Relaxed structures from a DFT study of the aqueous equilibrium [MoO2(C2H3O2)(OH)(H2O)2] ⇌ [MoO3(C2H3O2)(H2O)]⁻ + H2O + H⁺; ligand, in any protonation state: acetate

They can include metastable forms and fragments. Learned potentials proposed many of the starting structures.

A dissolved species (2 C, 6 H, 1 Mo and 6 O atoms, singlet), relaxed in B3LYP-D4 in a continuum of water:
15
pbc="F F F"
Mo -1.37 -0.491 -0.702
O 0.673 -0.125 -1.209
C 1.162 -0.481 -0.073
C 2.624 -0.422 0.188
O 0.311 -0.845 0.79
H 2.889 -1.041 1.054
H 2.882 0.629 0.404
H 3.183 -0.729 -0.707
O -0.904 1.599 0.333
O -2.668 -0.591 0.666
O -1.419 -2.089 -1.264
O -1.974 0.472 -1.964
H -0.851 1.597 1.302
H -2.99 0.23 1.077
H -1.548 2.29 0.107

A dissolved species (2 C, 8 H, 1 Mo and 7 O atoms, singlet), relaxed in B3LYP-D4 in a continuum of water:
18
pbc="F F F"
Mo -1.214 -0.101 0.947
O 0.565 0.367 0.102
C 1.389 1.348 0.418
C 2.615 1.405 -0.456
O 1.176 2.133 1.338
H 3.255 2.25 -0.174
H 2.31 1.498 -1.51
H 3.174 0.462 -0.358
O -0.183 -2.132 0.398
O -1.91 1.445 0.851
O -2.718 -1.279 0.952
O -0.714 -0.257 2.561
O -1.671 -0.281 -1.376
H 0.614 -2.045 -0.151
H -3.304 -1.261 0.176
H -0.745 -2.792 -0.041
H -1.203 0.38 -1.911
H -1.436 -1.139 -1.767

A dissolved species (2 C, 4 H, 1 Mo and 5 O atoms, singlet), relaxed in B3LYP-D4 in a continuum of water:
12
pbc="F F F"
Mo -0.181 -1.741 0.055
O 1.265 -0.154 0.034
C 0.384 0.76 -0.114
C 0.721 2.202 -0.143
O -0.812 0.316 -0.2
H 1.697 2.353 -0.624
H 0.799 2.542 0.904
H -0.069 2.774 -0.644
O 0.235 -2.316 1.591
O -1.991 -2.162 -0.203
O 0.6 -2.676 -1.119
H -2.65 -1.897 0.464

A dissolved species (2 C, 6 H, 1 Mo and 6 O atoms, singlet), relaxed in B3LYP-D4 in a continuum of water:
15
pbc="F F F"
Mo 0.227 -0.995 1.311
O -0.983 -0.281 -0.529
C -0.623 0.901 -0.282
C -1.036 2.081 -1.088
O 0.17 1.042 0.727
H -1.869 1.824 -1.753
H -0.17 2.401 -1.691
H -1.305 2.914 -0.423
O 1.592 -0.884 2.315
O -1.112 -0.906 2.344
O 0.134 -2.769 0.667
O 1.829 -0.945 -0.426
H -0.748 -3.177 0.604
H 1.494 -1.046 -1.332
H 2.399 -0.159 -0.445

A dissolved species (2 C, 8 H, 1 Mo and 7 O atoms, singlet), relaxed in B3LYP-D4 in a continuum of water:
18
pbc="F F F"
Mo -0.325 0.716 1.463
O 0.808 -1.801 -0.75
C 1.305 -0.669 -0.834
C 2.417 -0.348 -1.791
O 0.899 0.342 -0.115
H 2.053 0.394 -2.52
H 2.754 -1.249 -2.316
H 3.254 0.113 -1.245
O 0.158 2.333 1.673
O -2.049 0.846 2.266
O 0.57 -0.182 2.595
O -1.261 -1.282 0.751
O -1.56 1.393 -0.43
H -2.518 0.018 2.463
H -0.568 -1.692 0.157
H -2.057 -1.181 0.206
H -1.356 0.92 -1.253
H -2.523 1.328 -0.32

A dissolved species (2 C, 8 H, 1 Mo and 7 O atoms, singlet), relaxed in B3LYP-D4 in a continuum of water:
18
pbc="F F F"
Mo 0.728 -0.532 1.944
O 0.728 -0.701 -0.361
C 0.172 -0.253 -1.362
C 0.502 -0.691 -2.748
O -0.777 0.659 -1.191
H -0.392 -1.158 -3.193
H 1.335 -1.402 -2.733
H 0.755 0.19 -3.36
O -1.558 -0.402 1.409
O 0.278 -0.003 3.529
O 0.556 -2.255 1.969
O 2.431 -0.244 1.827
O 0.405 1.692 1.259
H -1.169 0.967 -2.029
H -2.046 0.087 2.092
H -1.761 0.051 0.571
H -0.118 1.795 0.443
H -0.069 2.203 1.935

A dissolved species with 12 outer waters (2 C, 30 H, 1 Mo and 18 O atoms, singlet), relaxed in B3LYP-D4 in a continuum of water:
51
pbc="F F F"
Mo -0.782 -0.752 -1.57
O 1.317 -0.66 -2.111
C 1.751 -1.325 -1.108
C 3.205 -1.566 -0.905
O 0.865 -1.727 -0.295
H 3.368 -2.394 -0.204
H 3.639 -0.646 -0.479
H 3.697 -1.757 -1.867
O 0.071 0.938 -0.238
O -2.073 -0.865 -0.233
O -1.035 -2.215 -2.407
O -1.248 0.486 -2.636
H 0.221 0.733 0.725
H -2.511 -0.014 0.151
H -0.522 1.736 -0.255
O -3.192 1.245 0.696
H -2.865 1.298 1.628
H -2.728 1.971 0.227
O 4.134 1.242 -2.921
H 3.392 1.622 -2.392
H 4.598 0.652 -2.307
O -1.488 3.143 -0.464
H -1.279 3.834 0.182
H -1.077 3.442 -1.317
O -3.466 -1.174 3.798
H -2.993 -0.313 3.697
H -3.279 -1.463 4.704
O 3.129 -0.338 -4.964
H 3.492 0.234 -4.245
H 3.694 -0.156 -5.729
O 0.598 -2.209 2.423
H -0.362 -2.431 2.346
H 0.891 -2.194 1.488
O 0.376 0.467 2.394
H 1.148 0.885 2.805
H 0.502 -0.518 2.506
O -2.881 -5.192 1.317
H -2.593 -4.277 1.55
H -2.206 -5.769 1.704
O -2.124 1.15 3.215
H -1.175 0.952 3.005
H -2.117 1.918 3.806
O -2.079 -2.631 1.926
H -2.607 -2.151 2.611
H -2.105 -2.053 1.131
O 2.06 2.399 -1.522
H 2.42 2.994 -0.845
H 1.468 1.782 -1.03
O -0.097 3.71 -2.724
H 0.109 4.643 -2.885
H 0.741 3.315 -2.387

A dissolved species with 12 outer waters (2 C, 30 H, 1 Mo and 18 O atoms, singlet), relaxed in B3LYP-D4 in a continuum of water:
51
pbc="F F F"
Mo 0.033 -0.882 -1.748
O 2.055 -0.011 -1.634
C 2.218 -0.265 -0.396
C 3.429 0.162 0.355
O 1.253 -0.87 0.17
H 3.704 -0.603 1.094
H 3.169 1.084 0.902
H 4.262 0.371 -0.326
O -0.283 1.12 -0.769
O -1.574 -1.345 -0.946
O 0.682 -2.423 -2.118
O -0.319 -0.155 -3.246
H -0.618 1.085 0.17
H -2.414 -0.734 -1.023
H -0.837 1.805 -1.232
O -1.802 -1.686 1.815
H -2.645 -2.092 2.064
H -1.742 -1.757 0.837
O -3.351 2.265 0.472
H -2.65 1.934 1.083
H -4.048 2.644 1.027
O 2.395 -4.086 -0.561
H 2.162 -4.081 0.397
H 1.728 -3.527 -1.006
O 4.775 -2.802 -1.064
H 3.929 -3.264 -0.842
H 5.286 -2.818 -0.242
O -3.656 0.083 -1.215
H -3.631 0.848 -0.592
H -3.496 0.482 -2.107
O 0.839 -1.666 2.726
H -0.128 -1.791 2.608
H 1.112 -1.356 1.831
O -1.908 3.028 -1.753
H -2.501 2.986 -0.969
H -1.534 3.94 -1.788
O -1.282 1.034 1.727
H -0.569 1.174 2.395
H -1.554 0.094 1.845
O 0.78 1.003 3.566
H 1.592 1.414 3.23
H 0.892 0.041 3.382
O -2.866 1.255 -3.6
H -2.062 0.716 -3.714
H -2.546 2.019 -3.065
O -0.79 5.535 -1.95
H -1.403 6.258 -1.741
H -0.054 5.654 -1.329
O 1.828 -4.188 2.16
H 1.494 -3.306 2.454
H 2.646 -4.326 2.662

A dissolved species with 12 outer waters (2 C, 32 H, 1 Mo and 19 O atoms, singlet), relaxed in B3LYP-D4 in a continuum of water:
54
pbc="F F F"
Mo 1.946 0.724 1.121
O 2.305 0.73 -2.414
C 3.316 0.987 -1.727
C 4.625 1.381 -2.348
O 3.298 0.946 -0.435
H 5.438 0.773 -1.925
H 4.832 2.432 -2.089
H 4.59 1.27 -3.438
O 2.497 2.109 1.944
O 0.26 0.536 1.919
O 2.806 -0.585 1.792
O 1.09 -0.762 -0.483
O 0.775 2.068 -0.36
H -0.257 -0.326 1.947
H 1.383 -0.417 -1.359
H 0.095 -0.81 -0.543
H 1 1.835 -1.28
H -0.222 1.963 -0.311
O -1.938 2.168 2.431
H -2.472 1.442 2.829
H -1.052 1.753 2.343
O -2.522 3.854 -1.965
H -1.58 4.084 -2.173
H -2.907 3.571 -2.809
O 0.152 4.4 -2.298
H 0.471 4.038 -1.454
H 0.537 3.792 -2.976
O -3.235 -3.675 2.491
H -3.921 -3.614 1.809
H -2.639 -2.915 2.316
O 2.065 -3.322 -0.062
H 1.745 -2.415 -0.275
H 1.782 -3.87 -0.81
O -1.587 -0.835 -0.62
H -1.824 0.128 -0.585
H -2.016 -1.207 -1.404
O -1.246 -1.651 1.959
H -1.456 -1.545 1.003
H -0.58 -2.395 2.031
O 1.277 2.671 -4.148
H 0.612 2.247 -4.711
H 1.673 1.937 -3.629
O -1.371 -5.691 2.175
H -2.117 -5.046 2.24
H -1.485 -6.121 1.314
O -1.873 1.814 -0.279
H -2.086 2.038 0.661
H -2.226 2.534 -0.858
O 0.514 -3.642 2.206
H -0.054 -4.444 2.138
H 1.07 -3.627 1.392
O -3.073 -0.151 3.494
H -3.958 -0.418 3.206
H -2.46 -0.745 3.009

A dissolved species with 12 outer waters (2 C, 32 H, 1 Mo and 19 O atoms, singlet), relaxed in B3LYP-D4 in a continuum of water:
54
pbc="F F F"
Mo 1.171 0.318 1.366
O 2.722 -1.925 -0.978
C 3.165 -0.773 -0.846
C 4.252 -0.228 -1.733
O 2.727 0.059 0.05
H 3.808 0.537 -2.39
H 4.696 -1.023 -2.345
H 5.023 0.267 -1.126
O 1.255 2.036 1.269
O -0.55 0.097 2.051
O 2.128 -0.113 2.718
O 0.893 -1.896 0.918
O 0.171 0.286 -0.655
H -0.782 -0.678 2.696
H 1.535 -2.113 0.189
H -0.012 -2.103 0.553
H 0.488 0.941 -1.339
H -0.817 0.213 -0.717
O -2.51 -0.017 -0.824
H -2.798 0.552 -0.076
H -2.747 0.474 -1.651
O -2.713 1.586 1.412
H -3.366 1.652 2.124
H -1.964 1.048 1.77
O 2.796 3.306 -0.725
H 2.321 2.961 0.059
H 2.693 4.268 -0.676
O -2.953 1.467 -3.067
H -3.861 1.793 -3.164
H -2.417 2.26 -2.819
O 1.049 2.034 -2.469
H 0.263 2.624 -2.526
H 1.705 2.544 -1.939
O -1.038 3.558 0.411
H -1.722 2.959 0.79
H -0.196 3.117 0.639
O -1.516 -2.506 -0.12
H -1.268 -3.006 -0.935
H -1.949 -1.677 -0.423
O -1.104 -1.765 3.703
H -0.211 -2.092 3.968
H -1.537 -2.506 3.208
O -2.383 -3.65 2.19
H -2.112 -3.308 1.302
H -2 -4.539 2.246
O 1.525 -2.342 4.341
H 1.849 -3.156 3.926
H 1.864 -1.62 3.771
O -1.293 3.495 -2.271
H -1.233 3.568 -1.279
H -1.397 4.4 -2.602
O -0.622 -3.927 -2.292
H 0.185 -3.5 -2.621
H -1.212 -3.958 -3.062

A dissolved species (2 C, 5 H, 1 Mo and 6 O atoms, charge -1, singlet), relaxed in B3LYP-D4 in a continuum of water:
14
pbc="F F F"
Mo -0.357 1.872 -0.084
O 0.879 0.169 0.786
C -0.073 -0.67 0.689
C 0.092 -2.092 1.116
O -1.157 -0.247 0.176
H 0.512 -2.652 0.262
H -0.876 -2.537 1.379
H 0.799 -2.166 1.953
O 1.037 2.859 -0.403
O -1.614 2.319 -1.195
O -0.923 2.361 1.478
O 0.467 0.64 -2
H 1.331 0.219 -1.86
H -0.118 -0.076 -2.297

A dissolved species (2 C, 3 H, 1 Mo and 5 O atoms, charge -1, singlet), relaxed in B3LYP-D4 in a continuum of water:
11
pbc="F F F"
Mo -0.466 2.047 -0.603
O 0.476 -0.04 1.601
C 0.241 -0.59 0.532
C 0.377 -2.066 0.29
O -0.168 0.093 -0.532
H 1.078 -2.236 -0.542
H 0.731 -2.576 1.193
H -0.599 -2.473 -0.016
O -0.997 2.43 -2.203
O 1.002 2.895 -0.26
O -1.676 2.515 0.54

A dissolved species (2 C, 3 H, 1 Mo and 5 O atoms, charge -1, singlet), relaxed in B3LYP-D4 in a continuum of water:
11
pbc="F F F"
Mo 1.962 -0.957 0.177
O 0.449 0.307 0.021
C -0.844 0.004 -0.045
C -1.739 1.202 -0.179
O -1.24 -1.155 -0.001
H -1.569 1.881 0.671
H -2.792 0.897 -0.215
H -1.473 1.751 -1.095
O 1.828 -1.893 1.625
O 2.005 -2.022 -1.186
O 3.413 -0.016 0.226

A dissolved species (2 C, 7 H, 1 Mo and 7 O atoms, charge -1, singlet), relaxed in B3LYP-D4 in a continuum of water:
17
pbc="F F F"
Mo 1.545 -0.285 1.175
O -0.446 -0.743 0.467
C -1.273 -0.322 -0.423
C -2.603 -1.029 -0.472
O -1.005 0.617 -1.21
H -3.092 -0.951 0.511
H -3.252 -0.603 -1.247
H -2.437 -2.1 -0.671
O 3.023 0.633 1.124
O 0.987 -0.139 2.811
O 2.044 -1.939 1.003
O 0.536 1.842 0.724
O 1.667 -0.078 -1.209
H -0.045 1.741 -0.064
H 1.205 2.499 0.473
H 2.336 0.576 -1.466
H 0.808 0.283 -1.525

A dissolved species (2 C, 5 H, 1 Mo and 6 O atoms, charge -1, singlet), relaxed in B3LYP-D4 in a continuum of water:
14
pbc="F F F"
Mo -0.312 0.887 -1.568
O 1.134 0.011 -0.099
C 0.372 -0.96 0.232
C 0.801 -1.964 1.251
O -0.767 -1.003 -0.323
H 1.883 -2.141 1.188
H 0.242 -2.902 1.134
H 0.581 -1.547 2.248
O 0.242 -0.07 -2.901
O 0.537 2.397 -1.695
O -1.996 1.189 -1.871
O -0.932 1.666 0.664
H -0.19 2.064 1.147
H -1.594 2.373 0.593

A dissolved species (2 C, 7 H, 1 Mo and 7 O atoms, charge -1, singlet), relaxed in B3LYP-D4 in a continuum of water:
17
pbc="F F F"
Mo 1.905 0.27 -0.517
O -0.837 0.661 1.751
C -1.173 0.613 0.543
C -2.631 0.662 0.151
O -0.332 0.504 -0.42
H -3.268 0.912 1.009
H -2.923 -0.326 -0.242
H -2.779 1.393 -0.657
O 1.751 0.602 1.356
O 2.119 1.855 -1.139
O 3.472 -0.43 -0.541
O 1.249 -0.677 -2.091
O 1.155 -1.922 0.402
H 0.806 0.657 1.685
H 0.293 -0.567 -2.221
H 0.611 -2.398 -0.246
H 0.582 -1.81 1.177

A dissolved species (2 C, 3 H, 1 Mo and 5 O atoms, charge -1, singlet), relaxed in B3LYP-D4 in a continuum of water:
11
pbc="F F F"
Mo -0.058 1.106 1.883
O -0.473 0.274 0.137
C 0.332 -0.525 -0.555
C -0.229 -0.952 -1.881
O 1.431 -0.86 -0.13
H -0.349 -0.061 -2.519
H 0.437 -1.672 -2.37
H -1.229 -1.389 -1.737
O 1.316 2.147 1.741
O -1.442 2.032 2.351
O 0.263 -0.1 3.079

A dissolved species (2 C, 5 H, 1 Mo and 6 O atoms, charge -1, singlet), relaxed in B3LYP-D4 in a continuum of water:
14
pbc="F F F"
Mo -0.588 1.667 0.509
O 0.465 -0.217 0.421
C 0.425 -1.269 -0.321
C 1.464 -2.319 -0.018
O -0.414 -1.436 -1.234
H 1.382 -3.168 -0.708
H 2.468 -1.873 -0.089
H 1.333 -2.669 1.019
O 0.884 2.4 0.014
O -1.722 0.779 -0.762
O -1.791 3.159 0.45
O -0.666 1.414 2.205
H -1.879 3.627 -0.398
H -1.362 -0.094 -1.088

A dissolved species with 12 outer waters (2 C, 27 H, 1 Mo and 17 O atoms, charge -1, singlet), relaxed in B3LYP-D4 in a continuum of water:
47
pbc="F F F"
Mo 0.485 -0.39 1.579
O -0.469 0.512 -0.321
C -1.589 -0.052 -0.133
C -2.706 0.037 -1.117
O -1.707 -0.735 0.94
H -3.668 0.1 -0.591
H -2.703 -0.893 -1.709
H -2.57 0.889 -1.793
O 0.215 -1.068 3.151
O 0.94 -1.739 0.588
O 1.918 0.607 1.629
O -0.352 3.588 0.669
H 0.568 3.412 0.343
H -0.921 3.455 -0.105
O 2.226 2.902 0.081
H 2.15 2.118 0.67
H 2.393 2.504 -0.803
O -0.594 1.469 2.312
H -1.539 1.331 2.569
H -0.561 2.256 1.7
O -2.519 -3.344 0.714
H -3.47 -3.518 0.655
H -2.43 -2.368 0.802
O 0.355 0.662 -2.967
H 0.027 0.72 -2.045
H 0.135 -0.264 -3.231
O 3.995 -0.044 -0.195
H 3.292 0.069 0.478
H 3.615 0.385 -0.993
O -0.395 -1.932 -3.574
H -1.291 -1.912 -3.943
H -0.48 -2.426 -2.718
O -0.435 -3.293 -1.208
H 0.116 -2.76 -0.59
H -1.268 -3.42 -0.708
O 2.817 1.459 -2.244
H 3.317 1.83 -2.986
H 1.963 1.119 -2.624
O 5.109 2.468 0.564
H 4.237 2.896 0.475
H 4.901 1.538 0.327
O -3.137 0.674 2.927
H -2.976 0 2.238
H -3.869 1.21 2.585
O -0.993 -3.654 3.125
H -0.58 -2.766 3.155
H -1.554 -3.631 2.323

A dissolved species with 12 outer waters (2 C, 27 H, 1 Mo and 17 O atoms, charge -1, singlet), relaxed in B3LYP-D4 in a continuum of water:
47
pbc="F F F"
Mo -0.161 0.958 -1.817
O -2.001 1.235 -1.22
C -2.879 0.39 -0.679
C -4.103 1.063 -0.135
O -2.673 -0.815 -0.642
H -3.801 1.765 0.657
H -4.804 0.322 0.267
H -4.582 1.651 -0.933
O 0.892 1.09 -0.459
O 0.053 -0.603 -2.54
O 0.247 2.191 -2.97
O 3.002 -1.756 0.307
H 2.202 -2.134 -0.113
H 3.388 -1.17 -0.382
O 0.626 -2.747 -0.885
H 0.377 -2.031 -1.512
H 0.662 -3.558 -1.413
O 0.909 0.58 4.557
H 0.685 0.405 3.608
H 1.63 -0.032 4.766
O 2.58 -0.72 -3.887
H 2.48 0.135 -4.368
H 1.707 -0.842 -3.464
O -1.542 0.059 5.693
H -0.617 0.196 5.367
H -1.566 -0.86 5.999
O -0.386 -2.582 1.69
H -0.136 -2.715 0.748
H -1.37 -2.54 1.707
O -2.568 0.296 3.085
H -2.324 0.197 4.033
H -1.697 0.355 2.632
O 0.012 0.085 2.038
H 0.356 0.456 1.2
H -0.064 -0.894 1.887
O 2.083 1.766 -5.044
H 2.815 2.381 -4.883
H 1.417 1.993 -4.359
O 4.085 -0.094 -1.68
H 4.999 -0.353 -1.872
H 3.579 -0.318 -2.502
O -3.156 -2.105 1.819
H -3.028 -1.285 2.355
H -3.186 -1.765 0.903
O 2.198 4.097 -2.208
H 1.498 3.463 -2.469
H 2.161 4.788 -2.884

A dissolved species with 12 outer waters (2 C, 29 H, 1 Mo and 18 O atoms, charge -1, singlet), relaxed in B3LYP-D4 in a continuum of water:
50
pbc="F F F"
Mo 0.646 1.184 -0.244
O 1.861 -0.334 0.963
C 0.841 -1.018 1.3
C 0.975 -2.28 2.083
O -0.285 -0.585 0.898
H 1.353 -3.059 1.401
H 0.007 -2.597 2.49
H 1.713 -2.149 2.886
O 1.974 1.845 -1.14
O -0.832 1.564 -1.092
O 0.57 2.144 1.2
O 0.856 -0.657 -1.562
H 1.575 -0.7 -2.248
H 0.051 -1.092 -1.939
O 2.503 1.889 -3.867
H 1.641 1.875 -4.348
H 2.272 1.989 -2.917
O 3.755 0.205 2.905
H 4.454 -0.466 2.865
H 3.144 -0.026 2.171
O -3.395 0.819 -0.286
H -2.513 1.152 -0.566
H -3.253 -0.148 -0.2
O -0.536 -0.248 4.587
H -0.8 -0.975 4.005
H -0.793 0.578 4.096
O 2.187 -0.249 5.219
H 2.709 -0.093 4.402
H 1.246 -0.248 4.935
O -3.737 1.749 2.252
H -4.21 1.054 2.735
H -3.635 1.394 1.33
O -2.506 -1.834 -0.039
H -2.867 -2.576 0.469
H -1.706 -1.525 0.447
O -1.729 0.735 -3.555
H -1.68 -0.228 -3.377
H -1.423 1.123 -2.703
O 2.826 -0.762 -3.391
H 2.573 -1.287 -4.165
H 2.786 0.184 -3.692
O -1.397 -1.852 -2.523
H -1.282 -2.73 -2.915
H -1.883 -1.989 -1.672
O -1.199 2.043 3.308
H -0.588 2.103 2.539
H -2.1 1.942 2.918
O 0.131 1.727 -5.276
H -0.551 1.31 -4.686
H 0.254 1.096 -6.002

A dissolved species with 12 outer waters (2 C, 29 H, 1 Mo and 18 O atoms, charge -1, singlet), relaxed in B3LYP-D4 in a continuum of water:
50
pbc="F F F"
Mo 0.177 0.858 0.642
O 0.424 -1.311 1.25
C -0.831 -1.508 1.395
C -1.352 -2.839 1.824
O -1.586 -0.527 1.134
H -1.214 -3.547 0.991
H -2.416 -2.78 2.082
H -0.765 -3.209 2.677
O 1.816 1.059 0.091
O -0.816 2.1 -0.071
O 0.222 1.267 2.339
O -0.154 -0.273 -1.245
H 0.512 -0.961 -1.536
H -1.072 -0.55 -1.51
O -0.04 -0.505 4.45
H 0.063 0.159 3.73
H -0.231 0.015 5.244
O 2.526 -0.155 -4.088
H 2.394 0.672 -3.556
H 1.891 -0.088 -4.817
O -3.491 1.607 -0.855
H -2.615 1.805 -0.463
H -3.564 2.256 -1.592
O 2.168 2.059 -2.51
H 2.12 1.7 -1.597
H 1.248 2.347 -2.69
O -0.649 2.569 -2.787
H -0.795 1.694 -3.18
H -0.723 2.406 -1.816
O 1.761 -1.909 -2.088
H 2.032 -1.369 -2.87
H 2.463 -1.723 -1.419
O 3.606 -1.115 -0.159
H 3.382 -1.717 0.583
H 3.063 -0.315 0.003
O 2.59 -2.777 1.884
H 2.512 -3.708 1.627
H 1.723 -2.364 1.646
O -2.699 -0.784 -1.909
H -3.072 0.075 -1.576
H -2.844 -0.77 -2.866
O -3.298 3.48 -2.945
H -3.684 3.218 -3.794
H -2.344 3.244 -3.015
O -1.853 2.817 3.364
H -1.111 2.277 3.011
H -1.447 3.358 4.057
O 2.187 -2.198 4.64
H 1.417 -1.589 4.581
H 2.369 -2.451 3.711

A dissolved species with 12 outer waters (2 C, 31 H, 1 Mo and 19 O atoms, charge -1, singlet), relaxed in B3LYP-D4 in a continuum of water:
53
pbc="F F F"
Mo 0.679 1.18 -0.015
O -1.631 2.174 2.475
C -2.187 1.646 1.479
C -3.692 1.551 1.42
O -1.531 1.136 0.504
H -4.157 2.376 1.975
H -3.992 0.604 1.899
H -4.047 1.534 0.381
O 0.839 1.416 1.933
O 0.54 2.831 -0.457
O 2.336 0.795 -0.23
O -0.002 0.331 -1.582
O 0.284 -0.988 0.825
H -0.014 1.742 2.329
H -0.927 0.411 -1.96
H 0.039 -1.782 0.293
H 0.855 -1.267 1.563
O -2.797 -1.259 -0.442
H -2.097 -1.934 -0.555
H -2.334 -0.492 -0.045
O 2.738 4.503 0.345
H 2.909 4.011 1.18
H 1.981 4.022 -0.041
O -2.412 0.317 -2.703
H -2.264 -0.2 -3.532
H -2.741 -0.331 -2.04
O 0.673 -1.875 -5.16
H 0.782 -2.765 -5.527
H 0.941 -1.951 -4.209
O -0.596 -3.026 -0.761
H -0.446 -3.95 -0.511
H 0.051 -2.817 -1.483
O 3.231 -2.835 1.601
H 2.587 -3.557 1.655
H 2.835 -2.108 2.133
O -2.995 3.15 4.644
H -3.607 2.453 4.923
H -2.541 2.779 3.849
O 2.066 -0.743 3.053
H 1.642 0.105 2.764
H 1.684 -0.945 3.919
O 1.158 -1.93 -2.494
H 2.02 -1.959 -2.009
H 0.756 -1.069 -2.207
O -1.948 -1.065 -5.047
H -1.016 -1.397 -5.103
H -2.5 -1.86 -5.097
O 2.967 2.959 2.683
H 3.738 2.371 2.663
H 2.203 2.379 2.44
O 3.427 -1.703 -0.936
H 3.161 -0.789 -0.705
H 3.354 -2.182 -0.077

A dissolved species with 12 outer waters (2 C, 31 H, 1 Mo and 19 O atoms, charge -1, singlet), relaxed in B3LYP-D4 in a continuum of water:
53
pbc="F F F"
Mo 0.593 1.328 0.011
O -2.396 1.229 1.987
C -2.596 1.331 0.743
C -4.005 1.455 0.217
O -1.655 1.362 -0.114
H -4.742 1.216 0.994
H -4.142 0.801 -0.655
H -4.159 2.492 -0.12
O 0.201 1.32 1.873
O 0.604 3.024 -0.316
O 2.27 0.919 0.161
O 0.315 0.682 -1.773
O 0.017 -0.949 0.351
H -0.774 1.273 2.098
H -0.542 0.307 -2.128
H 0.569 -1.583 -0.177
H 0.018 -1.296 1.288
O 1.97 -0.939 4.212
H 2.394 -1.573 4.809
H 2.63 -0.786 3.485
O 4.756 -2.43 0.525
H 5.725 -2.416 0.524
H 4.495 -1.979 -0.305
O 2.28 0.276 -3.607
H 1.916 -0.331 -4.269
H 1.532 0.445 -2.978
O -0.121 -2.014 2.786
H 0.576 -1.627 3.369
H -0.986 -1.685 3.125
O 3.692 -0.415 2.176
H 4.081 -1.165 1.672
H 3.188 0.09 1.502
O -1.927 -0.293 -2.844
H -2.295 -0.778 -2.071
H -2.433 0.55 -2.918
O 1.536 -2.662 -1.094
H 2.34 -2.106 -1.243
H 1.84 -3.401 -0.545
O -1.513 4.045 -1.855
H -1.106 4.681 -2.463
H -0.766 3.693 -1.321
O 3.597 -0.872 -1.478
H 3.285 -0.555 -2.359
H 3.219 -0.211 -0.857
O -2.523 -1.671 -0.499
H -2.495 -2.634 -0.594
H -1.631 -1.424 -0.155
O -2.657 -1.095 3.439
H -2.657 -0.244 2.943
H -2.813 -0.847 4.362
O -3.107 2.19 -3.141
H -3.085 2.433 -4.079
H -2.513 2.842 -2.696
